Relaxed point defects in NiPtO2 (R-3m)

Each is one defect in a periodic cell, named by the atoms that it adds and removes. Nearby atoms may have rearranged, and its site needn't be the most stable one. Unless it was free, the lattice is the bulk crystal's, which may come from another functional.

One O vacancy (Ni18O35Pt18, net moment 18.9 μB), relaxed in r2SCAN+U:
71
Lattice="2.8855 -6.6638 6.0062 -7.2138 0.833 6.0062 0 -8.3297 -6.0062" pbc="T T T"
Ni 0 -8.328 -6
Pt -1.43 -9.154 -2.991
Pt -0.003 -6.678 -2.992
O 0 -11.661 -1.055
O -2.884 -6.666 -1.054
O -1.444 -4.158 -1.053
O -0.006 -1.664 -1.053
O -1.421 -9.151 -1.02
O 1.424 -9.152 -1.022
O -0.003 -6.688 -1.021
Ni 1.439 -12.489 -0.002
Ni -2.888 -10 0
Ni 0.002 -9.969 0.022
Ni -4.319 -7.498 -0.001
Ni -1.419 -7.512 0.023
Ni 1.417 -7.511 0.023
Ni -2.881 -5.005 -0.004
Ni -0.002 -4.996 -0.001
Ni -1.45 -2.494 -0.003
O 0 -13.335 1.049
O -1.428 -10.814 1.048
O 1.434 -10.812 1.048
O -2.863 -8.331 1.05
O -1.432 -5.852 1.049
O -0.009 -3.325 1.05
O -5.765 -8.327 1.061
O -4.324 -5.832 1.054
O -2.885 -3.335 1.05
O -1.447 -0.835 1.061
Pt -0.002 -8.328 2.908
Pt -0.002 -13.332 3.001
Pt -4.333 -10.834 3.003
Pt -1.43 -10.817 3
Pt 1.435 -10.814 3
Pt -5.779 -8.323 3.014
Pt -2.87 -8.329 3.001
Pt -4.325 -5.829 3.003
Pt -1.434 -5.848 3.001
Pt 1.435 -5.846 3.002
Pt -5.77 -3.331 3.001
Pt -2.884 -3.335 3.002
Pt -0.005 -3.33 3.002
Pt -4.333 -0.833 3.003
O 0.001 -8.327 4.94
O -2.884 -13.326 4.953
O -4.329 -10.831 4.953
O -1.44 -10.823 4.951
O -2.881 -8.331 4.952
O -4.332 -5.832 4.952
O -1.44 -5.836 4.952
O 1.442 -5.835 4.954
O -5.774 -3.332 4.952
O -2.886 -3.334 4.95
O -4.332 -0.832 4.952
Ni -2.883 -11.662 6.006
Ni -4.325 -9.164 6.005
Ni -1.436 -9.159 6.001
Ni -2.893 -6.664 6.004
Ni -0.001 -6.669 6.004
Ni -4.334 -4.173 6.003
Ni -1.44 -4.16 6.002
Ni -5.773 -1.664 6.006
O -4.33 -12.49 7.067
O -2.876 -9.994 7.055
O -4.35 -7.497 7.056
O -1.444 -7.498 7.058
O -5.785 -5.016 7.056
O -2.884 -4.995 7.059
O -4.335 -2.506 7.058
Pt -4.346 -7.497 9.008
Pt -2.884 -4.992 9.009
